Relaxed structures: I41/amd Sn(101) on I4/mmm SrGa4(101)

4 cells of Sn(101) on 3 of SrGa4(101), with [11-1] along [1-3-1]; the film is strained by −0.6% and −1.3% in the plane and +1.1% along its normal. The learned potential PET-MAD placed the film on the substrate, for up to three pairs of terminations. DFT then relaxed up to 6 Å on each side of the interface, with the rest of the substrate held and the rest of the film rigid, and the same atoms of each slab alone.

The interface (Ga36Sn40Sr9), relaxed in r2SCAN+rVV10:
85
Lattice="6.6078 5.7591 0 -6.6078 5.7591 0 0 0 38.4" pbc="T T F"
Ga -2.206 3.98 6.649
Ga 2.2 3.98 6.649
Ga -0.003 9.739 6.649
Ga -0.002 2.837 7.071
Ga -2.205 8.596 7.071
Ga 2.2 8.596 7.071
Ga -0.003 0.451 7.819
Ga -2.206 6.21 7.819
Ga 2.199 6.21 7.819
Ga -4.407 4.915 8.639
Ga -0.002 4.914 8.639
Ga 4.403 4.915 8.639
Sr -2.203 2.365 9.645
Sr 2.202 2.365 9.645
Sr 0 8.124 9.645
Ga -2.203 5.699 10.541
Ga 2.202 5.699 10.541
Ga 0 11.458 10.541
Ga -4.404 4.411 11.216
Ga 0.001 4.411 11.216
Ga 4.406 4.411 11.216
Ga 0 2.078 12.139
Ga -2.203 7.837 12.139
Ga 2.203 7.837 12.139
Ga -4.411 6.532 12.701
Ga 0.005 6.529 12.723
Ga 4.413 6.533 12.721
Sr -2.19 4.105 13.707
Sr 2.205 4.1 13.722
Sr -0.001 9.871 13.708
Ga 0.001 1.683 14.707
Ga -2.165 7.397 14.688
Ga 2.211 7.37 14.699
Ga 0.001 6.083 15.329
Ga 4.449 6.138 15.333
Ga -4.402 6.157 15.293
Ga -2.177 9.526 16.244
Ga 2.22 9.528 16.173
Ga -0.035 3.74 16.391
Ga 2.195 2.543 16.817
Ga 0.012 8.239 16.829
Ga -2.187 2.484 16.936
Sr 2.219 5.797 17.686
Sr -2.232 5.913 17.731
Sr 0.079 0.167 17.802
Sn 2.223 9.014 18.908
Sn -1.984 9.456 19.084
Sn 2.122 2.324 19.667
Sn -0.165 4.257 19.837
Sn -0.061 7.467 19.992
Sn -1.935 1.824 20.085
Sn -3.928 5.444 20.784
Sn 2.572 5.292 20.972
Sn -0.016 11.22 21.999
Sn -3.045 8.095 22.744
Sn 3.391 8.063 22.81
Sn 0.19 4.966 22.852
Sn 0.408 8.167 22.986
Sn -2.658 5.146 23.485
Sn 0.704 2.124 23.551
Sn 4.055 5.189 23.569
Sn -1.56 2.242 25.564
Sn -4.864 5.121 25.564
Sn 1.744 5.121 25.564
Sn -1.56 8.001 25.564
Sn 2.127 2.242 26.298
Sn -1.177 5.121 26.298
Sn 5.431 5.121 26.298
Sn 2.127 8.001 26.298
Sn -0.075 2.24 28.377
Sn -3.379 5.12 28.377
Sn 3.229 5.12 28.377
Sn -0.075 7.999 28.377
Sn 0.312 5.122 29.152
Sn -2.991 8.002 29.152
Sn 3.616 8.002 29.152
Sn 0.312 10.881 29.152
Sn 1.282 2.244 31.149
Sn -2.022 5.124 31.149
Sn 4.586 5.124 31.149
Sn 1.282 8.004 31.149
Sn -1.595 2.244 31.882
Sn -4.899 5.124 31.882
Sn 1.709 5.124 31.882
Sn -1.595 8.004 31.882

The strained slab of I41/amd Sn(101) alone (Sn40), relaxed in r2SCAN+rVV10:
40
Lattice="6.6078 5.7591 0 -6.6078 5.7591 0 0 0 25.6" pbc="T T F"
Sn 3.067 8.174 6.731
Sn -0.237 11.051 6.731
Sn 0.474 5.015 6.816
Sn -2.83 7.896 6.817
Sn 3.349 5.045 7.389
Sn 0.046 7.923 7.388
Sn -0.639 2.385 7.546
Sn -3.943 5.266 7.547
Sn 0.315 5.247 9.739
Sn -2.989 8.127 9.74
Sn 3.595 8.108 9.701
Sn 0.291 10.987 9.7
Sn 0.739 2.32 10.386
Sn -2.566 5.2 10.386
Sn 4.016 5.267 10.4
Sn 0.713 8.146 10.4
Sn -1.495 2.354 12.533
Sn -4.799 5.234 12.533
Sn 1.809 5.234 12.533
Sn -1.495 8.114 12.533
Sn 2.191 2.354 13.268
Sn -1.113 5.234 13.268
Sn 5.495 5.234 13.268
Sn 2.191 8.113 13.268
Sn -0.01 2.353 15.347
Sn -3.314 5.232 15.347
Sn 3.293 5.232 15.347
Sn -0.011 8.112 15.347
Sn 0.377 5.235 16.121
Sn -2.927 8.114 16.121
Sn 3.681 8.114 16.121
Sn 0.377 10.994 16.121
Sn 1.347 2.357 18.118
Sn -1.957 5.237 18.118
Sn 4.651 5.236 18.118
Sn 1.347 8.116 18.118
Sn -1.531 2.357 18.851
Sn -4.835 5.237 18.851
Sn 1.773 5.237 18.851
Sn -1.531 8.116 18.851

The interface (Ga36Sn40Sr9), relaxed in r2SCAN+rVV10:
85
Lattice="6.6078 5.7591 0 -6.6078 5.7591 0 0 0 38.4" pbc="T T F"
Sr -4.409 6.323 6.801
Sr -0.003 6.323 6.801
Sr 4.402 6.323 6.801
Ga -2.205 3.933 7.346
Ga 2.2 3.933 7.346
Ga -0.002 9.692 7.346
Ga -0.001 2.725 8.027
Ga -2.204 8.484 8.027
Ga 2.201 8.484 8.027
Ga -0.003 0.328 9.099
Ga -2.205 6.087 9.099
Ga 2.2 6.087 9.099
Ga -4.41 4.756 9.649
Ga -0.005 4.756 9.649
Ga 4.401 4.756 9.649
Sr -2.205 2.369 10.643
Sr 2.2 2.369 10.643
Sr -0.003 8.128 10.643
Ga -2.203 5.69 11.688
Ga 2.202 5.69 11.688
Ga -0.001 11.45 11.688
Ga -4.405 4.386 12.223
Ga 0 4.386 12.223
Ga 4.405 4.386 12.223
Ga -0.012 2.071 13.23
Ga -2.222 7.83 13.202
Ga 2.184 7.832 13.198
Ga -4.414 6.509 13.732
Ga -0.016 6.521 13.728
Ga 4.386 6.526 13.684
Sr 2.18 4.048 14.729
Sr 0.029 9.802 14.735
Sr -2.214 4.019 14.787
Ga -2.173 7.291 15.802
Ga 2.214 7.308 15.794
Ga 0.017 1.569 15.865
Ga 4.438 5.97 16.196
Ga -4.388 5.993 16.307
Ga 0.015 5.977 16.28
Ga -2.231 9.487 17.175
Ga -0.001 3.76 17.35
Ga 2.18 9.493 17.369
Ga 2.212 2.479 17.616
Ga -2.282 2.241 17.718
Ga 0.007 8.132 17.695
Sn 2.118 7.037 19.58
Sn -1.14 4.3 19.822
Sn -1.45 9.891 19.754
Sn -4.754 7.057 19.969
Sn -1.071 1.299 20.162
Sn -4.087 4.187 20.212
Sn -0.737 7.156 20.498
Sn 2.343 4.189 20.584
Sn 3.623 7.033 22.503
Sn 0.334 10.01 22.494
Sn -3.031 7.093 22.578
Sn 0.194 4.186 22.671
Sn -2.739 4.186 23.253
Sn 0.697 7.105 23.268
Sn 0.681 1.331 23.391
Sn 4.02 4.199 23.356
Sn -1.543 1.347 25.429
Sn -4.846 4.226 25.429
Sn 1.761 4.226 25.429
Sn -1.542 7.106 25.429
Sn -1.16 4.226 26.163
Sn -4.464 7.106 26.163
Sn 2.144 7.106 26.163
Sn -1.16 9.985 26.163
Sn -0.058 1.345 28.242
Sn -3.362 4.225 28.242
Sn 3.246 4.225 28.242
Sn -0.058 7.104 28.242
Sn 0.33 4.227 29.017
Sn -2.974 7.107 29.017
Sn 3.634 7.107 29.017
Sn 0.33 9.986 29.017
Sn 1.3 1.349 31.014
Sn -2.004 4.229 31.014
Sn 4.604 4.229 31.014
Sn 1.3 7.108 31.014
Sn 1.726 4.229 31.747
Sn -1.578 7.108 31.747
Sn 5.03 7.108 31.747
Sn 1.726 9.988 31.747

The interface (Ga36Sn40Sr9), relaxed in r2SCAN+rVV10:
85
Lattice="6.6078 5.7591 0 -6.6078 5.7591 0 0 0 38.4" pbc="T T F"
Ga 0.009 0.032 6.735
Ga -2.194 5.791 6.735
Ga 2.211 5.791 6.735
Ga -4.394 4.669 6.963
Ga 0.012 4.669 6.963
Ga 4.417 4.669 6.963
Sr -2.194 2.312 8.031
Sr 2.211 2.312 8.031
Sr 0.008 8.071 8.031
Ga -2.21 5.686 9.302
Ga 2.196 5.686 9.302
Ga -0.007 11.445 9.302
Ga -4.412 4.346 9.654
Ga -0.007 4.346 9.654
Ga 4.398 4.346 9.654
Ga 0.006 2.073 10.719
Ga -2.197 7.832 10.719
Ga 2.208 7.832 10.719
Ga -4.402 6.485 11.217
Ga 0.003 6.485 11.217
Ga 4.408 6.485 11.217
Sr -2.203 4.074 12.265
Sr 2.203 4.074 12.265
Sr 0 9.833 12.265
Ga 0.007 1.65 13.345
Ga -2.237 7.41 13.331
Ga 2.194 7.402 13.317
Ga -4.416 6.005 13.792
Ga -0.034 6.075 13.784
Ga 4.407 6.085 13.786
Ga -0.041 3.811 14.83
Ga -2.168 9.573 14.796
Ga 2.214 9.504 14.899
Ga 2.202 2.428 15.133
Ga -2.198 2.407 15.343
Ga -0.006 8.184 15.294
Sr 2.166 5.722 16.349
Sr -2.242 5.764 16.53
Sr 0.002 11.494 16.549
Ga -2.238 9.17 17.303
Ga -0.06 3.398 17.355
Ga 2.2 9.258 17.539
Ga 2.163 2.28 17.668
Ga -2.287 2.001 17.913
Ga -0.02 7.908 17.866
Sn 2.046 6.873 19.64
Sn -1.204 4.176 19.771
Sn -1.263 9.834 19.846
Sn -4.638 6.582 19.867
Sn 2.416 3.894 20.19
Sn -0.903 1.211 20.316
Sn -0.809 6.982 20.597
Sn -4.037 3.847 20.675
Sn 0.357 4.009 22.529
Sn -3.048 6.915 22.645
Sn 3.672 6.858 22.61
Sn 0.309 9.802 22.688
Sn 0.677 1.167 23.418
Sn -2.554 4.033 23.409
Sn 4.006 3.999 23.408
Sn 0.741 6.894 23.385
Sn 1.758 4.031 25.484
Sn -1.546 6.91 25.484
Sn 5.062 6.91 25.484
Sn 1.758 9.79 25.484
Sn -1.164 4.03 26.219
Sn -4.467 6.91 26.219
Sn 2.14 6.91 26.219
Sn -1.163 9.789 26.219
Sn -0.061 1.149 28.298
Sn -3.365 4.029 28.298
Sn 3.243 4.029 28.298
Sn -0.061 6.908 28.298
Sn 0.326 4.032 29.072
Sn -2.978 6.911 29.072
Sn 3.63 6.911 29.072
Sn 0.326 9.791 29.072
Sn 1.296 1.154 31.069
Sn -2.008 4.033 31.069
Sn 4.6 4.033 31.069
Sn 1.296 6.913 31.069
Sn 1.722 4.033 31.802
Sn -1.582 6.913 31.802
Sn 5.026 6.913 31.802
Sn 1.722 9.792 31.802
